Relaxed structures from a DFT study of the reaction H2O(g) → OH* + H* (dissociative adsorption; OH goes to the Si adatom and H to the Si rest atom) at an adatom and the nearest rest atom (bare Si and bare Si) on clean Si(111)-2×2 with adatoms

They can include metastable forms, forms that only their symmetry keeps from distorting, and reference structures, such as a clean host or a free molecule. Many lattices were held, and may come from another functional. Learned potentials proposed many of the starting structures, and made any amorphous part.

A slab (14 H, 1 O and 99 Si atoms), relaxed in r2SCAN+rVV10 with the first 36 atoms held:
114
Lattice="13.3149 0 0 6.6575 11.5311 0 0 0 27.5" pbc="T T F"
H 0 0 6
H 6.657 0 6
H 3.329 1.922 6
H 9.986 1.922 6
H 6.658 3.844 6
H 13.315 3.844 6
H 3.329 5.766 6
H 9.986 5.766 6
H 6.657 7.687 6
H 13.315 7.687 6
H 9.986 9.609 6
H 16.644 9.609 6
Si 0 0 7.49
Si 6.657 0 7.49
Si 3.329 1.922 7.49
Si 9.986 1.922 7.49
Si 6.658 3.844 7.49
Si 13.315 3.844 7.49
Si 3.329 5.766 7.49
Si 9.986 5.766 7.49
Si 6.657 7.687 7.49
Si 13.315 7.687 7.49
Si 9.986 9.609 7.49
Si 16.644 9.609 7.49
Si 2.219 0 8.275
Si 8.877 0 8.275
Si 5.548 1.922 8.275
Si 12.205 1.922 8.275
Si 2.219 3.844 8.275
Si 8.877 3.844 8.275
Si 5.548 5.766 8.275
Si 12.205 5.766 8.275
Si 8.877 7.687 8.275
Si 15.534 7.687 8.275
Si 5.548 9.609 8.275
Si 12.205 9.609 8.275
Si 2.213 0.007 10.636
Si 5.546 1.922 10.586
Si 12.214 1.922 10.636
Si 15.528 3.837 10.635
Si 8.875 3.85 10.634
Si 5.555 5.765 10.635
Si 12.207 5.768 10.586
Si 8.873 7.683 10.636
Si 15.53 7.692 10.636
Si 5.549 9.607 10.586
Si 12.212 9.61 10.636
Si 15.532 11.525 10.634
Si 4.446 0.021 11.389
Si 7.742 1.922 11.385
Si 4.447 3.822 11.389
Si 11.111 3.868 11.388
Si 14.4 5.764 11.394
Si 4.45 7.707 11.391
Si 11.108 7.668 11.392
Si 7.742 9.61 11.396
Si 17.769 11.507 11.387
Si 1.111 1.922 11.463
Si 7.768 5.766 11.454
Si 14.425 9.609 11.453
Si 4.471 0.068 13.741
Si 7.7 1.924 13.732
Si 4.472 3.777 13.74
Si 11.135 3.911 13.735
Si 14.347 5.763 13.749
Si 11.131 7.621 13.744
Si 17.789 7.753 13.743
Si 17.793 11.466 13.734
Si 1.111 1.924 13.843
Si 7.767 5.77 13.826
Si 7.689 9.615 13.75
Si 14.425 9.608 13.826
Si 9.996 1.923 14.162
Si 3.329 5.765 14.17
Si 9.986 9.61 14.171
Si 6.659 3.851 14.629
Si 9.977 5.764 14.648
Si 6.659 7.683 14.65
Si 13.317 7.694 14.647
Si 16.637 9.611 14.646
Si 13.317 11.527 14.629
Si 13.313 0.013 14.66
Si 3.326 1.923 14.663
Si 13.313 3.836 14.661
Si 9.979 1.929 16.419
Si 16.629 5.768 16.444
Si 9.969 9.617 16.445
Si 6.589 0.113 17.023
Si 6.586 3.735 17.023
Si 10.125 5.763 17.048
Si 13.234 7.564 17.048
Si 16.784 9.617 17.044
Si 3.466 1.926 17.074
Si 13.229 3.964 17.068
Si 6.579 7.815 17.052
Si 19.884 11.421 17.068
Si 8.929 0.107 17.543
Si 12.051 1.927 17.584
Si 8.923 3.741 17.552
Si 15.578 3.944 17.576
Si 5.43 5.768 17.56
Si 15.582 7.601 17.558
Si 8.925 7.779 17.563
Si 12.088 9.611 17.558
Si 8.919 11.44 17.577
Si 5.574 1.924 18.134
Si 12.197 5.771 18.167
Si 18.854 9.61 18.164
Si 16.64 5.775 18.846
Si 9.983 9.604 18.848
Si 9.844 1.927 18.872
H 7.433 2.053 20.154
O 8.275 1.936 20.646
H 8.209 1.046 21.019

A slab (14 H, 1 O and 99 Si atoms), relaxed in r2SCAN+rVV10 with the first 36 atoms held:
114
Lattice="13.3149 0 0 6.6575 11.5311 0 0 0 27.5" pbc="T T F"
H 0 0 6
H 6.657 0 6
H 3.329 1.922 6
H 9.986 1.922 6
H 6.658 3.844 6
H 13.315 3.844 6
H 3.329 5.766 6
H 9.986 5.766 6
H 6.657 7.687 6
H 13.315 7.687 6
H 9.986 9.609 6
H 16.644 9.609 6
Si 0 0 7.49
Si 6.657 0 7.49
Si 3.329 1.922 7.49
Si 9.986 1.922 7.49
Si 6.658 3.844 7.49
Si 13.315 3.844 7.49
Si 3.329 5.766 7.49
Si 9.986 5.766 7.49
Si 6.657 7.687 7.49
Si 13.315 7.687 7.49
Si 9.986 9.609 7.49
Si 16.644 9.609 7.49
Si 2.219 0 8.275
Si 8.877 0 8.275
Si 5.548 1.922 8.275
Si 12.205 1.922 8.275
Si 2.219 3.844 8.275
Si 8.877 3.844 8.275
Si 5.548 5.766 8.275
Si 12.205 5.766 8.275
Si 8.877 7.687 8.275
Si 15.534 7.687 8.275
Si 5.548 9.609 8.275
Si 12.205 9.609 8.275
Si 2.213 0.005 10.637
Si 5.545 1.922 10.583
Si 12.208 1.922 10.635
Si 8.876 3.85 10.635
Si 15.528 3.838 10.637
Si 5.556 5.768 10.636
Si 12.207 5.768 10.584
Si 8.874 7.683 10.638
Si 15.531 7.692 10.638
Si 5.55 9.606 10.584
Si 12.213 9.607 10.637
Si 15.534 11.526 10.635
Si 4.449 0.02 11.387
Si 7.736 1.922 11.381
Si 4.45 3.825 11.388
Si 11.113 3.873 11.39
Si 14.4 5.766 11.397
Si 4.45 7.709 11.396
Si 11.109 7.666 11.397
Si 7.742 9.608 11.398
Si 17.771 11.501 11.39
Si 14.42 1.922 11.453
Si 7.769 5.765 11.455
Si 14.427 9.61 11.454
Si 4.477 0.056 13.74
Si 7.713 1.922 13.721
Si 4.479 3.788 13.742
Si 11.129 3.904 13.733
Si 17.788 11.47 13.732
Si 14.403 1.923 13.827
Si 7.775 5.775 13.829
Si 14.343 5.758 13.753
Si 11.13 7.613 13.753
Si 17.786 7.76 13.753
Si 7.685 9.616 13.754
Si 14.433 9.601 13.828
Si 9.994 1.921 14.18
Si 16.64 5.77 14.174
Si 9.983 9.603 14.173
Si 3.311 1.922 14.605
Si 6.674 3.85 14.623
Si 13.33 11.526 14.621
Si 13.308 0.008 14.668
Si 13.307 3.836 14.668
Si 9.981 5.755 14.667
Si 6.658 7.682 14.656
Si 13.317 7.693 14.653
Si 16.639 9.619 14.666
Si 9.989 1.92 16.412
Si 16.627 5.781 16.449
Si 9.966 9.6 16.449
Si 6.686 0.018 17.016
Si 3.338 1.924 16.997
Si 6.682 3.826 17.019
Si 13.199 3.94 17.073
Si 10.12 5.739 17.072
Si 13.238 7.551 17.058
Si 6.582 7.825 17.063
Si 16.776 9.639 17.07
Si 19.856 11.439 17.073
Si 9.002 3.679 17.649
Si 15.547 3.968 17.576
Si 5.422 5.787 17.578
Si 15.585 7.614 17.567
Si 8.928 7.763 17.568
Si 12.08 9.59 17.573
Si 8.889 11.41 17.579
Si 9.003 0.165 17.651
Si 12.004 1.924 17.65
Si 5.547 1.921 17.754
Si 12.199 5.763 18.17
Si 18.855 9.616 18.168
Si 16.631 5.776 18.857
Si 9.977 9.599 18.857
Si 9.98 1.942 19.061
H 5.531 1.92 19.248
O 9.906 2.029 20.702
H 10.306 1.31 21.201

A slab (14 H, 1 O and 99 Si atoms), relaxed in r2SCAN+rVV10 with the first 36 atoms held:
114
Lattice="13.3149 0 0 6.6575 11.5311 0 0 0 27.5" pbc="T T F"
H 0 0 6
H 6.657 0 6
H 3.329 1.922 6
H 9.986 1.922 6
H 6.658 3.844 6
H 13.315 3.844 6
H 3.329 5.766 6
H 9.986 5.766 6
H 6.657 7.687 6
H 13.315 7.687 6
H 9.986 9.609 6
H 16.644 9.609 6
Si 0 0 7.49
Si 6.657 0 7.49
Si 3.329 1.922 7.49
Si 9.986 1.922 7.49
Si 6.658 3.844 7.49
Si 13.315 3.844 7.49
Si 3.329 5.766 7.49
Si 9.986 5.766 7.49
Si 6.657 7.687 7.49
Si 13.315 7.687 7.49
Si 9.986 9.609 7.49
Si 16.644 9.609 7.49
Si 2.219 0 8.275
Si 8.877 0 8.275
Si 5.548 1.922 8.275
Si 12.205 1.922 8.275
Si 2.219 3.844 8.275
Si 8.877 3.844 8.275
Si 5.548 5.766 8.275
Si 12.205 5.766 8.275
Si 8.877 7.687 8.275
Si 15.534 7.687 8.275
Si 5.548 9.609 8.275
Si 12.205 9.609 8.275
Si 2.21 0.003 10.633
Si 5.548 1.923 10.583
Si 12.209 1.923 10.637
Si 15.528 3.839 10.635
Si 8.879 3.853 10.633
Si 5.556 5.769 10.635
Si 12.205 5.766 10.591
Si 8.875 7.684 10.638
Si 15.536 7.686 10.632
Si 5.548 9.61 10.59
Si 12.212 9.605 10.634
Si 15.535 11.524 10.634
Si 4.446 0.02 11.374
Si 7.746 1.926 11.375
Si 4.45 3.825 11.383
Si 11.11 3.866 11.402
Si 14.4 5.765 11.398
Si 4.452 7.709 11.398
Si 11.107 7.666 11.401
Si 7.742 9.608 11.402
Si 14.429 9.602 11.437
Si 17.767 11.511 11.4
Si 1.108 1.921 11.451
Si 7.769 5.766 11.454
Si 4.462 0.044 13.718
Si 7.715 1.923 13.719
Si 4.466 3.796 13.733
Si 14.405 1.92 13.826
Si 11.132 3.905 13.755
Si 7.777 5.779 13.829
Si 14.351 5.763 13.751
Si 11.129 7.624 13.753
Si 4.478 7.75 13.751
Si 7.695 9.608 13.754
Si 14.443 9.577 13.803
Si 17.792 11.47 13.752
Si 9.994 1.921 14.202
Si 16.639 5.774 14.195
Si 9.982 9.601 14.203
Si 13.328 11.506 14.539
Si 3.319 1.919 14.593
Si 6.662 3.849 14.6
Si 0.004 0.003 14.667
Si 13.318 3.837 14.663
Si 9.981 5.765 14.668
Si 6.662 7.681 14.664
Si 13.317 7.69 14.655
Si 16.64 9.609 14.656
Si 9.995 1.922 16.481
Si 16.641 5.77 16.473
Si 9.98 9.6 16.483
Si 13.345 11.477 16.913
Si 3.284 1.919 16.99
Si 6.679 3.878 17
Si 13.234 3.952 17.064
Si 10.123 5.781 17.07
Si 13.255 7.56 17.058
Si 6.603 7.812 17.065
Si 16.782 9.598 17.057
Si 19.888 11.418 17.069
Si 5.557 1.897 17.456
Si 8.98 0.1 17.604
Si 12.077 1.918 17.6
Si 8.988 3.742 17.619
Si 15.57 3.987 17.612
Si 5.404 5.806 17.615
Si 15.591 7.587 17.58
Si 8.944 7.797 17.602
Si 12.068 9.569 17.604
Si 8.908 11.384 17.62
Si 12.208 5.764 18.156
Si 5.545 9.606 18.158
Si 9.987 1.921 19.01
Si 16.63 5.786 18.967
Si 9.99 9.61 19.015
O 5.614 1.746 19.4
H 5.14 0.942 19.688
H 6.535 1.667 19.712

A slab (14 H, 1 O and 99 Si atoms, net moment 2 μB), relaxed in r2SCAN+rVV10 with the first 36 atoms held:
114
Lattice="13.3149 0 0 6.6575 11.5311 0 0 0 27.5" pbc="T T F"
H 0 0 6
H 6.657 0 6
H 3.329 1.922 6
H 9.986 1.922 6
H 6.658 3.844 6
H 13.315 3.844 6
H 3.329 5.766 6
H 9.986 5.766 6
H 6.657 7.687 6
H 13.315 7.687 6
H 9.986 9.609 6
H 16.644 9.609 6
Si 0 0 7.49
Si 6.657 0 7.49
Si 3.329 1.922 7.49
Si 9.986 1.922 7.49
Si 6.658 3.844 7.49
Si 13.315 3.844 7.49
Si 3.329 5.766 7.49
Si 9.986 5.766 7.49
Si 6.657 7.687 7.49
Si 13.315 7.687 7.49
Si 9.986 9.609 7.49
Si 16.644 9.609 7.49
Si 2.219 0 8.275
Si 8.877 0 8.275
Si 5.548 1.922 8.275
Si 12.205 1.922 8.275
Si 2.219 3.844 8.275
Si 8.877 3.844 8.275
Si 5.548 5.766 8.275
Si 12.205 5.766 8.275
Si 8.877 7.687 8.275
Si 15.534 7.687 8.275
Si 5.548 9.609 8.275
Si 12.205 9.609 8.275
Si 2.21 0.003 10.634
Si 5.548 1.923 10.584
Si 12.208 1.923 10.638
Si 15.527 3.838 10.636
Si 8.88 3.854 10.634
Si 5.557 5.769 10.636
Si 12.205 5.766 10.588
Si 8.875 7.685 10.638
Si 15.535 7.687 10.634
Si 5.548 9.61 10.588
Si 12.211 9.605 10.634
Si 15.535 11.525 10.634
Si 4.446 0.021 11.376
Si 7.745 1.926 11.377
Si 4.449 3.825 11.382
Si 11.113 3.868 11.402
Si 14.4 5.765 11.397
Si 4.452 7.709 11.398
Si 11.109 7.664 11.398
Si 7.738 9.607 11.402
Si 14.428 9.604 11.438
Si 17.767 11.508 11.399
Si 14.422 1.921 11.452
Si 7.769 5.767 11.453
Si 4.462 0.045 13.72
Si 7.718 1.925 13.721
Si 4.468 3.795 13.734
Si 11.126 7.628 13.748
Si 17.791 11.476 13.749
Si 14.401 1.922 13.827
Si 11.128 3.911 13.753
Si 7.78 5.786 13.828
Si 14.344 5.765 13.753
Si 4.481 7.757 13.754
Si 7.694 9.615 13.753
Si 14.443 9.58 13.806
Si 9.994 1.926 14.207
Si 16.638 5.777 14.18
Si 9.98 9.605 14.206
Si 13.328 11.509 14.547
Si 3.315 1.92 14.593
Si 6.666 3.855 14.596
Si 13.315 0.006 14.672
Si 13.315 3.839 14.667
Si 9.982 5.77 14.672
Si 6.663 7.687 14.668
Si 13.313 7.693 14.657
Si 16.641 9.615 14.658
Si 9.992 1.937 16.479
Si 16.632 5.792 16.458
Si 9.972 9.612 16.478
Si 13.345 11.482 16.922
Si 3.28 1.916 16.995
Si 6.689 3.883 16.999
Si 13.214 3.96 17.073
Si 10.112 5.795 17.072
Si 13.236 7.576 17.06
Si 6.61 7.835 17.073
Si 16.782 9.624 17.062
Si 19.885 11.438 17.073
Si 5.557 1.907 17.46
Si 8.979 0.13 17.615
Si 12.053 1.928 17.626
Si 8.996 3.741 17.63
Si 15.558 3.991 17.596
Si 5.412 5.82 17.596
Si 15.579 7.614 17.57
Si 8.95 7.824 17.626
Si 12.045 9.586 17.614
Si 8.908 11.377 17.63
Si 12.197 5.778 18.164
Si 18.858 9.624 18.165
Si 16.628 5.796 18.893
Si 9.978 1.931 19.059
Si 9.987 9.623 19.059
O 5.63 1.76 19.399
H 5.187 0.939 19.689
H 6.558 1.709 19.699

A slab (14 H, 1 O and 99 Si atoms), relaxed in r2SCAN+rVV10 with the first 36 atoms held:
114
Lattice="13.3149 0 0 6.6575 11.5311 0 0 0 27.5" pbc="T T F"
H 0 0 6
H 6.657 0 6
H 3.329 1.922 6
H 9.986 1.922 6
H 6.658 3.844 6
H 13.315 3.844 6
H 3.329 5.766 6
H 9.986 5.766 6
H 6.657 7.687 6
H 13.315 7.687 6
H 9.986 9.609 6
H 16.644 9.609 6
Si 0 0 7.49
Si 6.657 0 7.49
Si 3.329 1.922 7.49
Si 9.986 1.922 7.49
Si 6.658 3.844 7.49
Si 13.315 3.844 7.49
Si 3.329 5.766 7.49
Si 9.986 5.766 7.49
Si 6.657 7.687 7.49
Si 13.315 7.687 7.49
Si 9.986 9.609 7.49
Si 16.644 9.609 7.49
Si 2.219 0 8.275
Si 8.877 0 8.275
Si 5.548 1.922 8.275
Si 12.205 1.922 8.275
Si 2.219 3.844 8.275
Si 8.877 3.844 8.275
Si 5.548 5.766 8.275
Si 12.205 5.766 8.275
Si 8.877 7.687 8.275
Si 15.534 7.687 8.275
Si 5.548 9.609 8.275
Si 12.205 9.609 8.275
Si 2.213 0.007 10.636
Si 5.546 1.922 10.586
Si 12.214 1.923 10.637
Si 15.528 3.837 10.635
Si 8.875 3.85 10.634
Si 5.554 5.765 10.635
Si 12.206 5.768 10.586
Si 8.872 7.683 10.636
Si 15.53 7.693 10.636
Si 5.549 9.607 10.586
Si 12.211 9.61 10.636
Si 15.532 11.525 10.634
Si 4.446 0.022 11.389
Si 7.742 1.922 11.386
Si 4.447 3.822 11.388
Si 11.111 3.868 11.388
Si 14.4 5.765 11.394
Si 4.45 7.707 11.391
Si 11.107 7.668 11.392
Si 7.742 9.61 11.396
Si 17.769 11.507 11.387
Si 1.111 1.922 11.463
Si 7.767 5.766 11.453
Si 14.425 9.609 11.453
Si 4.471 0.068 13.741
Si 7.699 1.924 13.732
Si 4.471 3.777 13.739
Si 11.134 3.911 13.736
Si 14.347 5.763 13.748
Si 11.131 7.622 13.744
Si 17.788 7.753 13.744
Si 7.688 9.616 13.75
Si 17.792 11.466 13.734
Si 1.11 1.924 13.843
Si 7.766 5.771 13.826
Si 14.425 9.608 13.826
Si 9.995 1.922 14.164
Si 3.328 5.765 14.171
Si 9.985 9.61 14.17
Si 6.658 3.851 14.628
Si 9.976 5.765 14.648
Si 6.658 7.684 14.65
Si 13.317 7.694 14.647
Si 16.636 9.611 14.646
Si 13.316 11.527 14.629
Si 13.312 0.013 14.66
Si 3.325 1.923 14.664
Si 13.312 3.836 14.661
Si 9.981 1.928 16.421
Si 16.628 5.768 16.445
Si 9.969 9.618 16.444
Si 6.588 0.113 17.023
Si 6.586 3.736 17.021
Si 10.125 5.764 17.047
Si 13.235 7.564 17.048
Si 16.784 9.615 17.045
Si 3.465 1.927 17.075
Si 13.229 3.964 17.068
Si 6.579 7.816 17.052
Si 19.885 11.421 17.068
Si 8.927 0.105 17.544
Si 12.052 1.927 17.586
Si 8.923 3.742 17.553
Si 15.578 3.945 17.578
Si 5.43 5.769 17.559
Si 15.582 7.601 17.56
Si 8.925 7.78 17.561
Si 12.087 9.61 17.556
Si 8.919 11.44 17.578
Si 5.574 1.926 18.132
Si 12.196 5.772 18.166
Si 18.854 9.61 18.165
Si 16.641 5.775 18.847
Si 9.983 9.604 18.846
Si 9.839 1.927 18.874
H 7.404 2.047 20.136
O 8.246 1.958 20.636
H 8.186 1.09 21.057
